Relaxed structures: Fm-3m ScSe(100) on Pa-3 CuS2(100)

9 cells of ScSe(100) on 4 of CuS2(100), with [01-1] along [010]; the film is strained by −0.4% and −0.4% in the plane and +0.4% along its normal. The learned potential PET-MAD placed the film on the substrate, for up to three pairs of terminations. DFT then relaxed up to 6 Å on each side of the interface, with the rest of the substrate held and the rest of the film rigid, and the same atoms of each slab alone.

The interface (32 Cu, 64 S, 45 Sc and 45 Se atoms), relaxed in r2SCAN+rVV10:
186
Lattice="11.5214 0 0 0 11.5214 0 0 0 38.4" pbc="T T F"
S 5.145 0.732 7.12
S 10.906 0.732 7.12
S 3.494 3.613 7.122
S 9.254 3.613 7.122
S 5.145 6.493 7.12
S 10.906 6.493 7.12
S 3.494 9.374 7.122
S 9.254 9.374 7.122
Cu 2.983 0.067 7.915
Cu 8.743 0.067 7.915
Cu 5.649 2.946 7.914
Cu 11.41 2.946 7.914
Cu 2.983 5.828 7.915
Cu 8.743 5.828 7.915
Cu 5.649 8.707 7.914
Cu 11.41 8.707 7.914
S 2.281 2.369 8.187
S 8.042 2.369 8.187
S 0.596 5.249 8.188
S 6.356 5.249 8.188
S 2.281 8.13 8.187
S 8.042 8.13 8.187
S 0.596 11.009 8.188
S 6.356 11.009 8.188
S 5.156 2.273 10.095
S 10.917 2.273 10.095
S 3.484 5.155 10.095
S 9.245 5.155 10.095
S 5.156 8.034 10.095
S 10.917 8.034 10.095
S 3.484 10.916 10.095
S 9.245 10.916 10.095
Cu 2.853 2.876 10.596
Cu 8.613 2.876 10.596
Cu 0.025 5.757 10.596
Cu 5.785 5.757 10.596
Cu 2.853 8.636 10.596
Cu 8.613 8.636 10.596
Cu 0.025 11.518 10.596
Cu 5.785 11.518 10.596
S 2.293 0.591 11.22
S 8.053 0.591 11.22
S 0.588 3.47 11.219
S 6.349 3.47 11.219
S 2.293 6.351 11.22
S 8.053 6.351 11.22
S 0.588 9.23 11.219
S 6.349 9.23 11.219
S 5.213 0.496 12.85
S 3.383 3.487 12.895
S 10.958 6.323 13.001
S 5.18 6.371 13.032
S 9.254 9.219 13.015
S 9.257 3.495 13.053
S 3.577 9.198 13.091
S 10.895 0.599 13.332
Cu 8.632 0.008 13.442
Cu 11.487 2.876 13.414
Cu 2.849 5.783 13.433
Cu 8.621 5.781 13.403
Cu 5.857 8.612 13.424
Cu 2.874 11.438 13.356
Cu 5.81 2.857 13.475
Cu 0.07 8.574 13.62
S 2.134 2.189 13.861
S 6.427 10.823 14.035
S 0.6 5.05 14.151
S 6.351 5.152 14.21
S 8.062 7.984 14.161
S 8.12 2.297 14.276
S 2.427 7.99 14.287
S 0.735 10.846 14.253
S 4.995 2.184 15.558
Cu 2.798 2.151 15.95
S 11.159 7.882 15.91
Cu 5.751 0.047 15.982
Cu 5.246 5.324 16.125
Cu 11.454 5.663 16.215
Cu 8.988 8.216 16.208
Cu 2.936 8.661 16.423
Cu 8.382 2.907 16.458
S 3.161 4.297 16.538
Cu 0.701 10.981 16.498
S 9.627 4.657 17.239
S 4.566 7.287 17.212
S 7.354 1.07 17.283
S 0.381 2.531 17.343
S 8.239 6.298 17.331
S 0.876 8.902 17.336
S 4.165 10.585 17.284
S 10.691 0.82 17.434
S 6.29 8.536 17.366
S 2.635 0.544 17.478
S 1.742 5.624 17.529
S 8.924 9.883 17.707
S 6.046 4.168 17.911
Sc 5.089 1.853 17.966
Sc 3.978 5.194 18.779
Sc 0.184 4.41 19.054
Sc 8.183 8.183 19.194
Sc 8.546 0.46 19.266
Sc 4.6 8.863 19.282
Sc 0.854 0.92 19.36
Sc 8.01 4.567 19.363
Sc 0.721 8.572 19.842
Se 2.544 3.082 20.131
Se 10.336 6.583 20.207
Se 10.177 2.646 20.334
Se 2.606 10.476 20.332
Se 6.677 2.365 20.381
Se 6.337 6.511 20.371
Se 2.798 6.986 20.405
Se 6.661 10.257 20.355
Se 10.582 10.546 20.46
Sc 2.712 2.816 22.813
Sc 6.551 2.727 22.918
Se 4.612 0.846 23.003
Se 0.817 0.891 23.009
Sc 10.396 2.783 23.009
Se 0.794 4.712 22.993
Se 4.64 4.676 23.015
Se 8.461 4.682 22.982
Sc 2.737 6.622 23.024
Sc 6.548 6.612 22.999
Sc 10.388 6.598 22.969
Se 0.788 8.517 22.997
Se 4.645 8.55 23.045
Se 8.495 8.522 23.011
Sc 6.562 10.438 22.974
Sc 2.7 10.452 22.991
Se 8.494 0.828 23.064
Sc 10.423 10.46 23.055
Sc 0.797 0.851 25.748
Sc 4.638 0.851 25.748
Sc 8.478 0.851 25.748
Se 2.717 2.771 25.748
Se 6.558 2.771 25.748
Se 10.398 2.771 25.748
Sc 0.797 4.691 25.748
Sc 4.638 4.691 25.748
Sc 8.478 4.691 25.748
Se 2.717 6.612 25.748
Se 6.558 6.612 25.748
Se 10.398 6.612 25.748
Sc 0.797 8.532 25.748
Sc 4.638 8.532 25.748
Sc 8.478 8.532 25.748
Se 2.717 10.452 25.748
Se 6.558 10.452 25.748
Se 10.398 10.452 25.748
Se 0.794 0.841 28.399
Se 4.635 0.841 28.399
Se 8.475 0.841 28.399
Se 0.794 4.682 28.399
Se 4.635 4.682 28.399
Se 8.475 4.682 28.399
Se 0.794 8.522 28.399
Se 4.635 8.522 28.399
Se 8.475 8.522 28.399
Sc 2.716 2.761 28.545
Sc 6.557 2.761 28.545
Sc 10.397 2.761 28.545
Sc 2.716 6.601 28.545
Sc 6.557 6.601 28.545
Sc 10.397 6.601 28.545
Sc 2.716 10.442 28.545
Sc 6.557 10.442 28.545
Sc 10.397 10.442 28.545
Sc 0.795 0.841 30.968
Sc 4.635 0.841 30.968
Sc 8.476 0.841 30.968
Sc 0.795 4.681 30.968
Sc 4.635 4.681 30.968
Sc 8.476 4.681 30.968
Sc 0.795 8.522 30.968
Sc 4.635 8.522 30.968
Sc 8.476 8.522 30.968
Se 2.715 2.761 31.332
Se 6.556 2.761 31.332
Se 10.396 2.761 31.332
Se 2.715 6.601 31.332
Se 6.556 6.601 31.332
Se 10.396 6.601 31.332
Se 2.715 10.442 31.332
Se 6.556 10.442 31.332
Se 10.396 10.442 31.332

The strained slab of Fm-3m ScSe(100) alone (45 Sc and 45 Se atoms), relaxed in r2SCAN+rVV10:
90
Lattice="11.5214 0 0 0 11.5214 0 0 0 25.6" pbc="T T F"
Se 2.739 2.769 7.114
Se 6.579 2.769 7.115
Se 10.419 2.769 7.115
Se 2.739 6.609 7.114
Se 6.579 6.609 7.114
Se 10.419 6.609 7.115
Se 2.739 10.45 7.115
Se 6.579 10.45 7.115
Se 10.42 10.45 7.115
Sc 0.818 0.849 7.583
Sc 4.659 0.849 7.583
Sc 8.499 0.848 7.583
Sc 0.819 4.689 7.583
Sc 4.659 4.689 7.583
Sc 8.499 4.69 7.583
Sc 0.818 8.529 7.583
Sc 4.659 8.529 7.583
Sc 8.499 8.53 7.583
Sc 2.739 2.77 9.922
Sc 6.579 2.77 9.923
Sc 10.42 2.77 9.923
Sc 2.739 6.611 9.922
Sc 6.579 6.611 9.922
Sc 10.42 6.611 9.923
Sc 2.739 10.452 9.923
Sc 6.58 10.452 9.923
Sc 10.42 10.452 9.923
Se 0.819 0.85 10.164
Se 4.659 0.85 10.164
Se 8.499 0.851 10.164
Se 0.818 4.691 10.164
Se 4.659 4.691 10.164
Se 8.499 4.691 10.164
Se 0.819 8.531 10.164
Se 4.659 8.531 10.164
Se 8.499 8.531 10.164
Sc 0.819 0.856 12.807
Sc 4.66 0.856 12.807
Sc 8.5 0.856 12.807
Se 2.739 2.776 12.807
Se 6.58 2.776 12.807
Se 10.42 2.776 12.807
Sc 0.819 4.696 12.807
Sc 4.66 4.696 12.807
Sc 8.5 4.696 12.807
Se 2.739 6.616 12.807
Se 6.58 6.616 12.807
Se 10.42 6.616 12.807
Sc 0.819 8.537 12.807
Sc 4.66 8.537 12.807
Sc 8.5 8.537 12.807
Se 2.739 10.457 12.807
Se 6.58 10.457 12.807
Se 10.42 10.457 12.807
Se 0.816 0.846 15.458
Se 4.657 0.846 15.458
Se 8.497 0.846 15.458
Se 0.816 4.686 15.458
Se 4.657 4.686 15.458
Se 8.497 4.686 15.458
Se 0.816 8.527 15.458
Se 4.657 8.527 15.458
Se 8.497 8.527 15.458
Sc 2.739 2.766 15.604
Sc 6.579 2.766 15.604
Sc 10.419 2.766 15.604
Sc 2.739 6.606 15.604
Sc 6.579 6.606 15.604
Sc 10.419 6.606 15.604
Sc 2.739 10.447 15.604
Sc 6.579 10.447 15.604
Sc 10.419 10.447 15.604
Sc 0.817 0.846 18.028
Sc 4.657 0.846 18.028
Sc 8.498 0.846 18.028
Sc 0.817 4.686 18.028
Sc 4.657 4.686 18.028
Sc 8.498 4.686 18.028
Sc 0.817 8.527 18.028
Sc 4.657 8.527 18.028
Sc 8.498 8.527 18.028
Se 2.737 2.766 18.391
Se 6.578 2.766 18.391
Se 10.418 2.766 18.391
Se 2.737 6.606 18.391
Se 6.578 6.606 18.391
Se 10.418 6.606 18.391
Se 2.737 10.447 18.391
Se 6.578 10.447 18.391
Se 10.418 10.447 18.391
